Relaxed surfaces of Cs4Pr6OsI13 (C2/m)

Miller indices refer to the conventional cell with roughly a = 14.6 Å, b = 14.1 Å, c = 12.6 Å, beta = 119.9°. A slab's termination, or an adsorbate's site, needn't be the most stable one. Unless it was free, the lattice is the bulk crystal's, which may come from another functional.

A (110) slab (8 Cs, 26 I, 2 Os and 12 Pr atoms, net moment 2 μB), relaxed in r2SCAN+rVV10:
48
Lattice="9.9797 0 0 -4.4505 11.5537 0 0 0 32.567" pbc="T T F"
I -3.38 8.841 8.349
I 0.768 6.994 8.363
I 8.911 2.693 8.451
I 4.778 4.518 8.525
Pr -2.219 5.763 8.807
Cs 2.591 1.197 9.138
Cs 2.983 10.456 9.152
I -0.233 9.912 11.546
Os -2.182 5.83 11.615
Pr 0.485 6.746 11.566
Pr -3.099 8.418 11.552
Pr 8.722 3.239 11.668
Pr 5.148 4.89 11.719
I 0.027 0.05 11.761
I 5.876 1.729 11.846
I 1.94 3.832 11.8
I 3.704 7.809 11.772
Cs 2.778 1.054 14.377
Pr -2.117 5.914 14.476
I -3.111 9.015 14.747
Cs 3.135 10.351 14.716
I 0.912 7.036 14.772
I -1.023 2.898 14.897
I 4.89 4.552 15.057
I 0.201 10.677 17.51
I 0.585 0.777 17.67
I -1.778 6.214 17.819
I 4.179 8.193 17.795
Cs 1.956 4.878 17.851
Pr -2.771 9.315 18.091
Cs 6.763 2.621 18.19
I 3.665 1.947 20.721
I -0.466 3.626 20.806
I 1.387 7.42 20.795
Pr -0.057 10.339 20.848
I 3.151 11.397 20.767
Pr 0.819 0.436 20.899
I 5.323 5.317 21.021
Pr -1.79 6.811 21.015
Pr 4.605 8.483 21
Os -2.707 9.4 20.952
Cs 6.951 2.478 23.429
Cs 2.108 4.773 23.415
Pr -2.67 9.466 23.76
I 0.312 10.711 24.042
I 0.63 0.983 24.116
I -1.509 6.388 24.218
I 4.323 8.235 24.203

A (010) slab (8 Cs, 26 I, 2 Os and 12 Pr atoms, net moment 2 μB), relaxed in r2SCAN+rVV10:
48
Lattice="12.3813 0 0 -5.2068 12.5087 0 0 0 32.3909" pbc="T T F"
I 6.191 0 8.228
Cs 0 0 9.232
I 2.935 2.396 10.501
I 4.24 10.113 10.501
I 9.486 2.354 10.559
I -2.312 10.155 10.559
Pr 6.219 2.002 10.728
Pr 0.956 10.507 10.728
Os 6.191 0 12.69
Pr 3.449 0.063 12.697
Pr 3.726 12.445 12.697
I 6.16 4.624 12.775
I 1.015 7.884 12.775
I 0 0 12.934
Cs -0.114 3.952 13.087
Cs 7.289 8.556 13.087
Pr 6.275 2.001 14.73
Pr 0.9 10.507 14.73
I 3.079 2.307 15.047
I 4.096 10.202 15.047
I 9.513 2.039 15.118
I -2.603 6.254 15.098
I -2.338 10.47 15.118
Cs 3.587 6.254 15.543
Cs 0 0 16.847
I 6.191 0 17.293
I 0.509 3.948 17.344
I 6.456 4.215 17.273
I 0.719 8.293 17.273
I 6.666 8.561 17.344
Pr 9.694 4.253 17.661
Pr -2.519 8.256 17.661
Cs 3.701 2.302 19.304
Cs 3.473 10.207 19.304
I 3.587 6.254 19.457
I 9.809 1.63 19.616
I -2.634 10.879 19.616
Pr 0.139 6.191 19.694
Os -2.603 6.254 19.701
Pr 7.036 6.318 19.694
Pr 9.75 4.252 21.663
Pr -2.575 8.256 21.663
I 6.482 3.9 21.832
I 0.692 8.608 21.832
I 0.653 3.858 21.89
I 6.522 8.65 21.89
Cs 3.587 6.254 23.159
I -2.603 6.254 24.163

A (001) slab (8 Cs, 26 I, 2 Os and 12 Pr atoms, net moment 2 μB), relaxed in r2SCAN+rVV10:
48
Lattice="13.7999 0 0 0 14.4201 0 0 0 27.1201" pbc="T T F"
I 0 0.161 8.257
Cs 3.732 14.378 8.539
Cs 10.068 14.378 8.539
I 4.535 3.555 9.59
I 9.265 3.555 9.59
I 2.554 10.968 9.785
I 11.246 10.968 9.785
Cs 0 3.505 10.489
Cs 6.9 10.524 10.998
I 6.9 0.072 11.123
Pr 6.9 5.275 11.1
Pr 0 12.544 11.107
I 0 7.319 11.477
I 4.593 7.509 11.586
I 9.207 7.509 11.586
I 2.163 0.466 11.837
I 11.637 0.466 11.837
Pr 4.892 2.343 12.591
Pr 8.908 2.343 12.591
Pr 2.006 9.536 12.664
Pr 11.794 9.536 12.664
I 2.38 4.178 13.414
I 11.42 4.178 13.414
Os 6.9 4.121 13.528
Os 0 11.349 13.592
I 4.52 11.293 13.706
I 9.28 11.293 13.706
Pr 4.894 5.935 14.456
Pr 8.906 5.935 14.456
Pr 2.008 13.127 14.529
Pr 11.792 13.127 14.529
I 4.737 0.584 15.283
I 9.063 0.584 15.283
I 2.307 7.962 15.534
I 11.493 7.962 15.534
I 6.9 8.151 15.643
I 0 0.978 15.998
Pr 6.9 2.926 16.013
Pr 0 10.195 16.02
Cs 0 4.946 16.122
Cs 6.9 11.965 16.631
I 4.346 4.502 17.335
I 9.454 4.502 17.335
I 2.365 11.915 17.53
I 11.435 11.915 17.53
Cs 3.168 1.092 18.581
Cs 10.632 1.092 18.581
I 6.9 0.889 18.864

A (10-1) slab (8 Cs, 26 I, 2 Os and 12 Pr atoms, net moment 2 μB), relaxed in r2SCAN+rVV10:
48
Lattice="13.5491 0 0 0 13.7999 0 0 0 29.8709" pbc="T T F"
I 2.998 2.27 8.188
I 2.998 11.53 8.188
Pr 1.191 0 9.564
I 12.509 2.416 10.115
I 12.509 11.384 10.115
I 6.739 0 10.474
Cs 13.171 6.9 10.953
Pr 4.152 1.967 11.089
Pr 4.152 11.833 11.089
Os 2.371 0 12.013
I 2.53 4.587 12.128
I 2.53 9.213 12.128
Cs 9.22 2.907 12.175
I 8.993 6.9 12.184
Cs 9.22 10.892 12.175
Pr 0.564 2.029 12.874
Pr 0.564 11.771 12.874
Cs 5.392 6.9 13.62
I 11.617 0 13.778
I 5.744 2.353 13.933
I 12.194 4.628 13.949
I 12.194 9.172 13.949
I 5.744 11.447 13.933
Pr 3.571 0 14.492
Pr 10.341 6.9 15.379
I 1.718 2.272 15.922
I 8.167 4.547 15.937
I 8.167 9.253 15.937
I 1.718 11.528 15.922
I 2.295 6.9 16.093
Cs 8.52 0 16.25
Pr 13.348 4.871 16.997
Pr 13.348 8.929 16.997
I 4.918 0 17.687
I 11.382 2.313 17.743
Cs 4.691 3.993 17.696
Cs 4.691 9.807 17.696
I 11.382 11.487 17.743
Os 11.54 6.9 17.858
Pr 9.76 4.933 18.781
Pr 9.76 8.867 18.781
Cs 0.74 0 18.918
I 7.173 6.9 19.397
I 1.403 4.484 19.756
I 1.403 9.316 19.756
Pr 12.721 6.9 20.307
I 10.914 4.63 21.683
I 10.914 9.17 21.683

A (11-2) slab (8 Cs, 26 I, 2 Os and 12 Pr atoms, net moment 2 μB), relaxed in r2SCAN+rVV10 with the first 30 atoms held:
48
Lattice="9.9797 0 0 -3.5736 19.0064 0 0 0 32.1905" pbc="T T F"
Pr 7.659 4.006 12.521
I 1.291 16.64 12.853
Os 7.754 1.278 13.278
I 5.968 10.781 13.278
I 0.665 4.921 13.704
Cs -1.587 13.967 13.824
Pr 4.276 17.556 14.036
Pr 0.447 1.62 14.155
Cs -1.289 8.433 14.886
I 1.802 10.909 14.983
I 4.657 14.355 15.077
I -2.649 17.569 15.138
I 3.656 1.726 15.233
I 6.569 5.122 15.362
Pr 6.849 1.941 15.78
Pr 4.648 11.395 16.41
I 4.928 8.214 16.828
I -2.139 11.61 16.957
I 0.593 14.774 17.052
I 3.266 17.987 17.114
I -0.285 2.427 17.208
Cs 2.806 4.902 17.304
Pr 1.07 11.716 18.035
Pr 3.647 14.787 18.155
Cs -0.469 18.375 18.367
I 0.852 8.414 18.487
I 5.529 2.555 18.912
Os 3.742 12.058 18.912
I 6.633 15.702 19.338
Pr 3.838 9.33 19.67
Cs 2.746 2.963 8.724
I 5.729 0.417 9.261
I 8.992 3.59 9.555
Pr 8.583 0.599 10.812
I 5.392 16.34 11.218
I 1.819 0.562 11.365
I 4.593 4.088 11.633
Cs 3.282 13.141 11.951
Pr 5.057 0.911 12.397
Pr 6.439 12.425 19.793
Cs 8.215 0.195 20.24
I 6.904 9.248 20.558
I -0.301 12.774 20.825
I 2.531 16.003 20.973
Pr 2.914 12.736 21.379
I 2.505 9.746 22.635
I 5.768 12.919 22.929
Cs -1.229 10.372 23.466

A (11-1) slab (8 Cs, 26 I, 2 Os and 12 Pr atoms, net moment 1.9 μB), relaxed in r2SCAN+rVV10 with the first 28 atoms held:
48
Lattice="9.9797 0 0 -4.0121 12.1641 0 0 0 35.0397" pbc="T T F"
I 4.928 11.533 12.586
Os 7.754 3.742 12.653
I 6.569 8.114 12.72
Pr 0.447 4.451 13.272
I 4.864 0.315 13.964
I 3.656 5.044 14.178
Cs 2.806 8.819 14.542
Pr 7.85 1.674 14.588
Pr 6.849 5.488 14.563
I 0.924 2.196 15.559
I -0.285 6.58 15.603
Cs -2.026 10.56 16.062
I 4.218 11.484 16.993
I 6.84 3.482 17.116
I 5.529 7.483 17.054
Cs 3.104 4.406 18.047
I 1.364 8.386 18.506
I 4.166 0.606 18.55
Pr 7.22 1.128 19.521
Pr 4.209 9.478 19.546
Cs -1.728 6.147 19.566
I -2.577 9.922 19.931
I 0.227 2.487 20.145
Pr 0.632 10.515 20.837
I 4.49 6.853 21.389
I 6.13 3.433 21.522
Os 3.304 11.225 21.456
Pr 5.976 11.934 22.075
I -1.12 4.087 8.323
I 5.768 0.858 9.719
I 4.642 5.388 9.881
Pr 8.597 2.021 10.709
Pr 7.67 5.753 10.722
Cs -1.08 10.768 11.087
I 1.825 2.336 11.175
I 0.608 7.14 11.411
Pr 5.04 3.036 11.961
I 3.22 0.466 22.809
I 0.399 7.715 22.751
Cs 2.35 4.134 22.961
Pr 6.427 0.833 23.439
Pr 3.337 9.225 23.366
Cs 7.231 5.787 24.276
I -0.614 2.01 24.477
I 6.396 9.625 24.451
I 4.892 3.11 25.64
I 2.025 10.823 25.849
Cs 2.502 0.188 26.392

A (22-1) slab (12 Cs, 39 I, 3 Os and 18 Pr atoms, net moment 2.8 μB), relaxed in r2SCAN+rVV10 with the first 51 atoms held:
72
Lattice="9.9797 0 0 1.5171 21.5292 0 0 0 35.1568" pbc="T T F"
Cs 2.806 10.62 12.489
Cs 9.072 19.127 12.517
Pr 5.082 4.314 12.566
Os 7.754 5.214 12.84
Pr 0.447 6.114 13.115
Cs 7.954 12.83 13.164
Cs 4.24 21.337 13.192
I 4.218 14.055 13.635
I 3.656 7.027 13.7
Pr 6.849 7.589 13.869
I 9.694 9.011 14.372
I 10.134 15.865 14.53
I 8.94 1.197 14.567
Pr 3.208 16.738 15.203
I 6.194 18.234 15.217
I 5.529 10.428 15.327
I 4.864 2.623 15.438
Pr 7.85 4.119 15.452
I 0.924 4.992 16.124
I 2.118 19.66 16.087
I 1.364 11.846 16.283
Pr 4.209 13.268 16.785
I 6.84 6.802 17.019
I 7.403 13.83 16.955
Cs 3.104 8.026 17.491
Pr 10.611 14.742 17.54
Cs 8.336 21.049 17.462
Os 3.304 15.643 17.814
Cs 1.987 1.73 18.137
Pr 5.976 16.543 18.089
Cs 8.252 10.237 18.166
I 8.23 2.954 18.609
I 9.185 17.455 18.673
Pr 2.399 18.017 18.843
I 5.244 19.44 19.346
I 4.166 4.764 19.504
I 4.49 11.625 19.541
Pr 7.22 5.637 20.177
I 10.206 7.133 20.191
I 11.058 20.857 20.301
I 10.393 13.052 20.411
Pr 3.4 14.547 20.425
I 6.13 8.559 21.061
I 6.454 15.421 21.098
I 5.376 0.745 21.256
Pr 8.221 2.167 21.759
I 1.435 2.729 21.929
I 2.39 17.231 21.993
Cs 2.368 9.948 22.436
Pr 4.644 3.642 22.513
Cs 8.633 18.455 22.465
Cs 2.484 2.399 8.716
I 8.892 3.794 8.675
I 4.681 5.419 9.541
Pr 7.699 6.338 10.289
I 0.688 7.705 10.315
I 1.575 21.305 10.558
I 6.536 9.368 11.135
I 5.703 1.273 11.257
Pr 8.628 2.801 11.753
I 1.855 3.337 12.211
Os 7.347 4.548 22.781
Pr 10.053 5.471 23.127
Cs 3.684 20.844 23.202
I 3.294 6.424 23.614
Pr 6.511 6.886 23.865
I 9.334 8.39 24.294
I 8.48 0.359 24.442
I 4.444 2.028 25.266
Pr 7.414 3.415 25.351
I 0.462 4.11 25.965
I 6.303 5.949 26.882

A (100) slab (8 Cs, 26 I, 2 Os and 12 Pr atoms, net moment 2 μB), relaxed in r2SCAN+rVV10:
48
Lattice="12.3813 0 0 0 13.7999 0 0 0 31.9728" pbc="T T F"
I 6.303 0 8.309
I 2.868 2.375 10.64
I 2.868 11.425 10.64
Pr 6.05 1.988 10.78
I 9.228 2.75 10.768
I 9.228 11.05 10.768
Pr 6.05 11.812 10.78
Cs 8.269 6.9 11.199
Pr 8.904 0 12.632
Pr 3.392 0 12.781
Os 6.161 0 12.767
I 12.327 0 12.834
I 5.823 4.594 12.805
I 5.823 9.206 12.805
Cs 0.021 3.695 12.974
Cs 0.021 10.105 12.974
I 9.997 6.9 14.532
Pr 6.218 2.005 14.779
Pr 6.218 11.794 14.779
I 9.457 2.236 15.019
I 9.457 11.564 15.019
I 3.004 2.176 15.201
I 3.004 11.623 15.201
Cs 3.807 6.9 15.308
Cs 12.161 0 16.665
I 0.583 4.723 16.772
I 0.583 9.076 16.772
I 6.512 4.664 16.954
I 6.512 9.136 16.954
Pr 9.751 4.894 17.194
Pr 9.751 8.905 17.194
I 5.971 0 17.441
Cs 3.566 3.205 18.999
Cs 3.566 10.595 18.999
I 3.642 6.9 19.139
I 10.145 2.306 19.167
Pr 0.195 6.9 19.192
Os 9.807 6.9 19.206
I 10.145 11.494 19.167
Pr 7.064 6.9 19.341
Cs 7.699 0 20.774
I 6.741 4.15 21.204
Pr 9.919 4.912 21.193
Pr 9.919 8.888 21.193
I 6.741 9.65 21.204
I 0.719 4.525 21.333
I 0.719 9.274 21.333
I 9.666 6.9 23.663

A (11-1) slab (8 Cs, 26 I, 2 Os and 12 Pr atoms, net moment 1.9 μB), relaxed in r2SCAN+rVV10 with the first 29 atoms held:
48
Lattice="9.9797 0 0 -4.0121 12.1641 0 0 0 35.9705" pbc="T T F"
Pr 5.082 3.032 12.965
I 4.928 11.533 13.517
Os 7.754 3.742 13.584
I 6.569 8.114 13.65
Pr 0.447 4.451 14.202
I 4.864 0.315 14.894
I 3.656 5.044 15.109
Pr 7.85 1.674 15.519
Pr 6.849 5.488 15.494
Cs 2.806 8.819 15.473
I 0.924 2.196 16.49
I -0.285 6.58 16.534
Cs -2.026 10.56 16.993
I 4.218 11.484 17.924
I 6.84 3.482 18.047
I 5.529 7.483 17.985
Cs 3.104 4.406 18.978
I 1.364 8.386 19.436
I 4.166 0.606 19.481
Pr 7.22 1.128 20.452
Cs -1.728 6.147 20.497
Pr 4.209 9.478 20.477
I -2.577 9.922 20.862
I 0.227 2.487 21.076
Pr 0.632 10.515 21.768
I 4.49 6.853 22.32
Os 3.304 11.225 22.387
I 6.13 3.433 22.453
Pr 5.976 11.934 23.005
Cs 2.713 3.315 8.718
I -1.033 4.044 9.151
I 5.619 1.021 10.417
I 4.646 5.507 10.817
Pr 8.555 1.985 11.67
Pr 7.724 5.774 11.692
I 1.831 2.228 12.128
I 0.68 7.125 12.244
Cs -1.029 10.698 12.175
I 3.216 0.458 23.697
I 0.445 7.856 23.661
Cs 2.337 4.185 24.115
Pr 3.357 9.219 24.288
Pr 6.406 0.876 24.423
I 6.408 9.612 25.212
I 9.376 1.821 25.433
I 4.818 2.815 26.62
I 2.117 10.8 26.76
Cs -1.527 12.109 27.337
